Relaxed structures from a DFT study of hexafluoroacetylacetone (enol) adsorbed on chlorinated monoclinic HfO2(-111), with 2.3 terminal Cl and 6.9 bridging Cl per nm²

They can include metastable forms and reference structures, such as a clean host or a free molecule. Learned potentials proposed many of the starting structures, and made any amorphous part.

A slab (C5Cl24F6H2Hf36O62), relaxed in r2SCAN+rVV10 with the first 42 atoms held:
135
Lattice="11.8704 0 0 -4.9449 11.0328 0 0 0 32" pbc="T T F"
Cl 4.511 2.11 5
Cl -1.092 5.788 5.001
Cl 5.171 9.465 5
Cl -0.351 2.509 5.469
Cl 5.913 6.187 5.468
Cl 0.31 9.863 5.469
Cl 7.944 3.608 5.684
Cl 2.34 7.286 5.684
Cl -3.265 10.963 5.684
Cl 7.888 0.628 5.99
Cl 2.283 4.305 5.99
Cl -3.322 7.982 5.99
O 10.39 0.469 7.192
Hf 9.594 2.335 7.177
O 4.785 4.146 7.191
Hf 3.989 6.012 7.177
O -0.821 7.824 7.192
Hf -1.616 9.69 7.177
Hf 3.752 2.41 7.281
Hf -1.853 6.087 7.281
Hf 4.412 9.765 7.281
O 4.139 0.48 7.472
O -1.466 4.158 7.473
O 4.799 7.835 7.473
Hf 6.124 0.074 7.667
Hf 0.519 3.752 7.667
Hf 6.784 7.429 7.666
O 1.78 2.051 7.759
O 8.045 5.729 7.76
O 2.44 9.406 7.759
Hf 0.452 0.42 7.875
Hf 6.717 4.098 7.874
Hf 1.112 7.775 7.874
O 5.896 2.092 8.122
O 0.29 5.77 8.122
O 6.556 9.447 8.122
O -0.585 2.196 8.509
O 5.681 5.873 8.509
O 0.076 9.551 8.509
O 8.383 2.891 8.671
O 2.777 6.569 8.671
O -2.828 10.246 8.671
O 3.76 2.921 9.388
O -1.846 6.599 9.389
O 4.421 10.276 9.388
O 6.624 0.19 9.748
O 1.019 3.867 9.747
O 7.285 7.545 9.748
O 0.229 0.289 9.986
O 6.495 3.967 9.985
O 0.889 7.644 9.985
Hf 5.438 2.033 10.284
Hf -0.167 5.71 10.284
Hf 6.1 9.386 10.283
O 4.852 7.764 10.45
O 4.191 0.409 10.45
O -1.414 4.087 10.451
Hf -0.273 2.316 10.623
Hf 5.993 5.993 10.623
Hf 0.387 9.67 10.622
Hf 8.528 3.478 10.668
Hf 2.923 7.154 10.665
Hf -2.683 10.832 10.668
O 9.672 1.691 10.829
O 4.068 5.369 10.828
O -1.538 9.046 10.829
Hf 8.429 0.062 10.979
Hf 2.826 3.738 10.982
Hf -2.781 7.416 10.983
O 1.754 1.819 11.296
O 8.019 5.497 11.298
O 2.416 9.175 11.292
O 7.239 1.909 11.516
O 1.634 5.586 11.514
O -3.972 9.262 11.517
O 4.497 2.842 11.883
O -1.11 6.518 11.885
O 5.156 10.195 11.884
O -0.124 2.905 12.643
O 6.142 6.585 12.644
O 0.537 10.259 12.642
O 3.241 7.264 12.748
O 8.845 3.587 12.752
O -2.365 10.941 12.751
O 7.977 -0.001 13.143
O 2.37 3.678 13.145
O -3.235 7.356 13.15
Hf 1.546 1.678 13.413
Hf 7.812 5.356 13.416
Hf 2.209 9.031 13.405
O 0.207 0.058 13.503
O 6.473 3.737 13.51
O 0.867 7.413 13.503
Hf 7.732 2.022 13.57
Hf 2.125 5.699 13.567
Hf -3.478 9.378 13.573
O 9.716 1.621 13.809
O 4.111 5.301 13.807
O -1.493 8.977 13.809
Hf 4.5 3.37 13.997
Hf -1.105 7.046 13.994
Hf 5.16 10.723 13.985
O 3.462 1.629 14.115
Hf -1.355 3.443 14.139
O -2.144 5.307 14.121
Hf 4.913 7.12 14.139
O 4.121 8.983 14.122
Hf -0.696 10.8 14.137
Cl 5.987 1.462 15.259
Cl 0.382 5.138 15.262
Cl 6.644 8.827 15.267
Cl 0.312 2.163 15.607
Cl 6.576 5.85 15.61
Cl 0.979 9.516 15.597
Cl 8.587 3.258 15.812
Cl 2.968 6.928 15.797
Cl -2.62 10.611 15.809
Cl 3.793 3.664 16.289
Cl -1.793 7.346 16.297
Cl 4.44 11.031 16.285
F 4.801 0.275 18.034
F 5.03 8.079 18.021
F 6.838 0.867 18.485
F 4.435 6.105 18.69
H 3.388 9.97 18.743
C 5.826 0.09 18.88
C 4.318 7.399 18.945
C 2.59 9.257 18.87
C 1.288 9.66 18.924
C 2.843 7.855 18.953
O 0.265 8.857 19.043
O 1.965 6.993 19.063
H 0.658 7.926 19.077
F 5.432 0.496 20.093
F 4.87 7.654 20.143

A slab (C5Cl24F6H2Hf36O62), relaxed in r2SCAN+rVV10 with the first 42 atoms held:
135
Lattice="11.8704 0 0 -4.9449 11.0328 0 0 0 32" pbc="T T F"
Cl 4.511 2.11 5
Cl -1.092 5.788 5.001
Cl 5.171 9.465 5
Cl -0.351 2.509 5.469
Cl 5.913 6.187 5.468
Cl 0.31 9.863 5.469
Cl 7.944 3.608 5.684
Cl 2.34 7.286 5.684
Cl -3.265 10.963 5.684
Cl 7.888 0.628 5.99
Cl 2.283 4.305 5.99
Cl -3.322 7.982 5.99
O 10.39 0.469 7.192
Hf 9.594 2.335 7.177
O 4.785 4.146 7.191
Hf 3.989 6.012 7.177
O -0.821 7.824 7.192
Hf -1.616 9.69 7.177
Hf 3.752 2.41 7.281
Hf -1.853 6.087 7.281
Hf 4.412 9.765 7.281
O 4.139 0.48 7.472
O -1.466 4.158 7.473
O 4.799 7.835 7.473
Hf 6.124 0.074 7.667
Hf 0.519 3.752 7.667
Hf 6.784 7.429 7.666
O 1.78 2.051 7.759
O 8.045 5.729 7.76
O 2.44 9.406 7.759
Hf 0.452 0.42 7.875
Hf 6.717 4.098 7.874
Hf 1.112 7.775 7.874
O 5.896 2.092 8.122
O 0.29 5.77 8.122
O 6.556 9.447 8.122
O -0.585 2.196 8.509
O 5.681 5.873 8.509
O 0.076 9.551 8.509
O 8.383 2.891 8.671
O 2.777 6.569 8.671
O -2.828 10.246 8.671
O 3.761 2.922 9.388
O -1.846 6.599 9.388
O 4.419 10.277 9.389
O 6.625 0.19 9.748
O 1.019 3.869 9.747
O 7.284 7.545 9.747
O 0.229 0.289 9.986
O 6.495 3.966 9.986
O 0.89 7.645 9.985
Hf 5.44 2.032 10.283
Hf -0.168 5.711 10.284
Hf 6.098 9.388 10.284
O 4.192 0.41 10.449
O -1.414 4.087 10.45
O 4.852 7.764 10.45
Hf -0.274 2.316 10.622
Hf 5.993 5.994 10.623
Hf 0.388 9.671 10.623
Hf 8.527 3.477 10.667
Hf 2.922 7.156 10.667
Hf -2.682 10.832 10.665
O 9.672 1.691 10.829
O 4.067 5.37 10.829
O -1.538 9.047 10.828
Hf 8.43 0.061 10.983
Hf 2.823 3.741 10.979
Hf -2.78 7.416 10.982
O 1.755 1.82 11.292
O 8.02 5.497 11.296
O 2.414 9.176 11.298
O 7.238 1.908 11.517
O 1.634 5.588 11.516
O -3.971 9.264 11.514
O 4.496 2.841 11.884
O -1.108 6.52 11.884
O 5.156 10.196 11.884
O -0.124 2.904 12.642
O 6.142 6.584 12.643
O 0.537 10.264 12.643
O -2.364 10.943 12.748
O 8.845 3.587 12.751
O 3.24 7.266 12.751
O 7.975 0.002 13.15
O 2.372 3.678 13.142
O -3.235 7.356 13.145
Hf 1.548 1.677 13.405
Hf 7.811 5.357 13.413
Hf 2.206 9.034 13.416
O 0.206 0.059 13.503
O 6.472 3.737 13.503
O 0.868 7.416 13.509
Hf 7.731 2.024 13.574
Hf 2.127 5.701 13.569
Hf -3.48 9.377 13.567
O 9.716 1.623 13.809
O 4.111 5.301 13.807
O -1.494 8.98 13.807
Hf 4.499 3.369 13.984
Hf -1.106 7.048 13.997
Hf 5.161 10.725 13.994
O 3.461 1.629 14.12
Hf -1.357 3.446 14.136
O -2.144 5.308 14.117
Hf 4.911 7.122 14.138
O 4.121 8.986 14.121
Hf -0.692 10.799 14.138
Cl 5.982 1.476 15.268
Cl 0.382 5.141 15.255
Cl 6.647 8.817 15.262
Cl 0.316 2.163 15.598
Cl 6.576 5.841 15.607
Cl 0.971 9.53 15.61
Cl 8.59 3.256 15.809
Cl 2.981 6.938 15.81
Cl -2.637 10.607 15.796
Cl 3.77 3.68 16.282
Cl -1.807 7.345 16.291
Cl 4.473 11.025 16.298
F 4.305 0.811 18.041
F -0.837 4.086 17.997
F 1.189 4.67 18.512
F -1.255 9.882 18.729
H 2.668 2.728 18.788
C 2.106 0.613 18.95
C 1.863 2.018 18.885
C 0.563 2.428 18.913
C 0.163 3.892 18.872
C 3.578 0.148 18.965
H -0.081 0.695 19.023
O -0.467 1.629 18.995
O -3.724 10.789 19.023
F -0.265 4.29 20.075
F 4.118 0.416 20.166

A slab (C5Cl24F6H2Hf36O62), relaxed in r2SCAN+rVV10 with the first 42 atoms held:
135
Lattice="11.8704 0 0 -4.9449 11.0328 0 0 0 32" pbc="T T F"
Cl 4.511 2.11 5
Cl -1.092 5.788 5.001
Cl 5.171 9.465 5
Cl -0.351 2.509 5.469
Cl 5.913 6.187 5.468
Cl 0.31 9.863 5.469
Cl 7.944 3.608 5.684
Cl 2.34 7.286 5.684
Cl -3.265 10.963 5.684
Cl 7.888 0.628 5.99
Cl 2.283 4.305 5.99
Cl -3.322 7.982 5.99
O 10.39 0.469 7.192
Hf 9.594 2.335 7.177
O 4.785 4.146 7.191
Hf 3.989 6.012 7.177
O -0.821 7.824 7.192
Hf -1.616 9.69 7.177
Hf 3.752 2.41 7.281
Hf -1.853 6.087 7.281
Hf 4.412 9.765 7.281
O 4.139 0.48 7.472
O -1.466 4.158 7.473
O 4.799 7.835 7.473
Hf 6.124 0.074 7.667
Hf 0.519 3.752 7.667
Hf 6.784 7.429 7.666
O 1.78 2.051 7.759
O 8.045 5.729 7.76
O 2.44 9.406 7.759
Hf 0.452 0.42 7.875
Hf 6.717 4.098 7.874
Hf 1.112 7.775 7.874
O 5.896 2.092 8.122
O 0.29 5.77 8.122
O 6.556 9.447 8.122
O -0.585 2.196 8.509
O 5.681 5.873 8.509
O 0.076 9.551 8.509
O 8.383 2.891 8.671
O 2.777 6.569 8.671
O -2.828 10.246 8.671
O 3.761 2.922 9.388
O -1.846 6.599 9.388
O 4.419 10.276 9.389
O 6.625 0.19 9.748
O 1.019 3.868 9.747
O 7.284 7.545 9.747
O 0.229 0.289 9.986
O 6.495 3.966 9.986
O 0.89 7.645 9.986
Hf 5.44 2.032 10.283
Hf -0.168 5.711 10.284
Hf 6.098 9.387 10.284
O 4.192 0.409 10.449
O -1.414 4.087 10.451
O 4.852 7.764 10.45
Hf -0.274 2.315 10.622
Hf 5.993 5.993 10.623
Hf 0.388 9.671 10.623
Hf 8.527 3.477 10.667
Hf 2.922 7.156 10.667
Hf -2.682 10.832 10.665
O 9.672 1.691 10.829
O 4.067 5.369 10.829
O -1.538 9.047 10.829
Hf 8.43 0.061 10.983
Hf 2.824 3.74 10.979
Hf -2.78 7.416 10.982
O 1.755 1.82 11.292
O 8.02 5.497 11.296
O 2.414 9.176 11.298
O 7.238 1.908 11.517
O 1.633 5.588 11.516
O -3.971 9.264 11.514
O 4.496 2.84 11.884
O -1.108 6.52 11.884
O 5.156 10.196 11.884
O -0.124 2.904 12.642
O 6.141 6.583 12.643
O 0.536 10.264 12.644
O -2.364 10.943 12.748
O 8.845 3.586 12.751
O 3.24 7.266 12.752
O 7.975 0.002 13.15
O 2.372 3.678 13.142
O -3.235 7.356 13.145
Hf 1.548 1.677 13.406
Hf 7.811 5.356 13.413
Hf 2.206 9.034 13.416
O 0.206 0.058 13.503
O 6.472 3.737 13.503
O 0.868 7.416 13.509
Hf 7.731 2.023 13.574
Hf 2.127 5.701 13.569
Hf -3.48 9.377 13.566
O 9.716 1.622 13.809
O 4.111 5.3 13.808
O -1.495 8.979 13.808
Hf 4.499 3.368 13.984
Hf -1.106 7.048 13.997
Hf 5.16 10.725 13.994
O 3.46 1.629 14.123
Hf -1.357 3.446 14.136
O -2.144 5.308 14.116
Hf 4.91 7.122 14.138
O 4.121 8.986 14.121
Hf -0.692 10.799 14.139
Cl 5.982 1.474 15.267
Cl 0.382 5.14 15.257
Cl 6.647 8.817 15.262
Cl 0.317 2.162 15.598
Cl 6.577 5.842 15.607
Cl 0.971 9.529 15.611
Cl 8.589 3.256 15.809
Cl 2.981 6.937 15.811
Cl -2.638 10.606 15.797
Cl 3.777 3.679 16.284
Cl -1.808 7.343 16.29
Cl 4.473 11.025 16.298
F 4.334 0.784 18.03
F -0.828 4.034 18.01
F 1.204 4.627 18.483
F -1.218 9.851 18.714
H 2.695 2.691 18.759
C 1.893 1.98 18.874
C 0.592 2.387 18.915
C 0.188 3.85 18.868
C 3.614 0.116 18.956
C 2.14 0.577 18.952
O -0.435 1.585 19.019
O -3.687 10.751 19.047
H -0.045 0.653 19.051
F -0.22 4.257 20.075
F 4.159 0.38 20.155

A slab (C5Cl24F6H2Hf36O62), relaxed in r2SCAN+rVV10 with the first 42 atoms held:
135
Lattice="11.8704 0 0 -4.9449 11.0328 0 0 0 32" pbc="T T F"
Cl 4.511 2.11 5
Cl -1.092 5.788 5.001
Cl 5.171 9.465 5
Cl -0.351 2.509 5.469
Cl 5.913 6.187 5.468
Cl 0.31 9.863 5.469
Cl 7.944 3.608 5.684
Cl 2.34 7.286 5.684
Cl -3.265 10.963 5.684
Cl 7.888 0.628 5.99
Cl 2.283 4.305 5.99
Cl -3.322 7.982 5.99
O 10.39 0.469 7.192
Hf 9.594 2.335 7.177
O 4.785 4.146 7.191
Hf 3.989 6.012 7.177
O -0.821 7.824 7.192
Hf -1.616 9.69 7.177
Hf 3.752 2.41 7.281
Hf -1.853 6.087 7.281
Hf 4.412 9.765 7.281
O 4.139 0.48 7.472
O -1.466 4.158 7.473
O 4.799 7.835 7.473
Hf 6.124 0.074 7.667
Hf 0.519 3.752 7.667
Hf 6.784 7.429 7.666
O 1.78 2.051 7.759
O 8.045 5.729 7.76
O 2.44 9.406 7.759
Hf 0.452 0.42 7.875
Hf 6.717 4.098 7.874
Hf 1.112 7.775 7.874
O 5.896 2.092 8.122
O 0.29 5.77 8.122
O 6.556 9.447 8.122
O -0.585 2.196 8.509
O 5.681 5.873 8.509
O 0.076 9.551 8.509
O 8.383 2.891 8.671
O 2.777 6.569 8.671
O -2.828 10.246 8.671
O 3.76 2.922 9.386
O -1.847 6.598 9.389
O 4.421 10.275 9.39
O 6.624 0.19 9.746
O 1.017 3.868 9.747
O 7.285 7.545 9.747
O 0.229 0.288 9.986
O 6.495 3.967 9.985
O 0.89 7.645 9.985
Hf 5.438 2.034 10.284
Hf -0.169 5.711 10.284
Hf 6.103 9.385 10.28
O 4.191 0.41 10.45
O -1.414 4.085 10.453
O 4.855 7.766 10.453
Hf -0.275 2.317 10.625
Hf 5.994 5.992 10.624
Hf 0.386 9.669 10.621
Hf 8.527 3.476 10.671
Hf 2.923 7.156 10.666
Hf -2.683 10.831 10.667
O 9.671 1.689 10.833
O 4.068 5.37 10.826
O -1.539 9.047 10.824
Hf 8.422 0.064 10.976
Hf 2.824 3.742 10.978
Hf -2.78 7.416 10.985
O 1.753 1.822 11.291
O 8.022 5.493 11.3
O 2.418 9.175 11.293
O 7.237 1.909 11.517
O 1.634 5.587 11.512
O -3.973 9.262 11.52
O 4.497 2.847 11.881
O -1.109 6.522 11.882
O 5.162 10.204 11.885
O 6.143 6.579 12.643
O 0.547 10.267 12.637
O -0.134 2.894 12.65
O 3.241 7.262 12.747
O -2.368 10.941 12.747
O 8.851 3.574 12.756
O 7.984 0.004 13.138
O 2.368 3.679 13.139
O -3.238 7.354 13.148
Hf 1.55 1.679 13.404
Hf 7.814 5.351 13.417
Hf 2.207 9.03 13.409
O 0.21 0.056 13.505
O 6.473 3.734 13.507
O 0.87 7.419 13.498
Hf 7.735 2.023 13.579
Hf 2.125 5.702 13.566
Hf -3.472 9.373 13.578
O 4.11 5.299 13.807
O -1.486 8.98 13.782
O 9.719 1.614 13.858
Hf 4.5 3.369 13.989
Hf -1.104 7.047 13.998
Hf 5.166 10.716 13.956
O 3.467 1.629 14.103
O -2.139 5.304 14.109
Hf 4.912 7.117 14.138
O 4.128 8.981 14.101
Hf -0.691 10.799 14.128
Hf -1.352 3.446 14.16
Cl 5.981 1.465 15.267
Cl 0.381 5.158 15.251
Cl 6.636 8.846 15.275
Cl 0.34 2.171 15.602
Cl 6.579 5.856 15.607
Cl 0.963 9.515 15.601
Cl 8.57 3.267 15.805
Cl 2.987 6.941 15.807
Cl -2.607 10.615 15.806
Cl 3.762 3.659 16.281
Cl -1.863 7.367 16.259
Cl 4.319 10.936 16.287
H 10.166 1.086 17.847
O -0.742 4.566 17.943
O 10.466 1.94 18.225
F 7.064 10.676 18.216
F 0.958 6.504 18.455
C 0.177 4.263 18.675
C -0.257 1.86 18.87
F 2.428 5.016 19.022
C 1.14 5.384 19.149
C 0.5 2.939 19.166
C 0.156 0.462 19.291
H 1.401 2.796 19.743
F 1.373 0.419 19.825
F 6.21 10.994 20.18
F 0.923 5.652 20.451
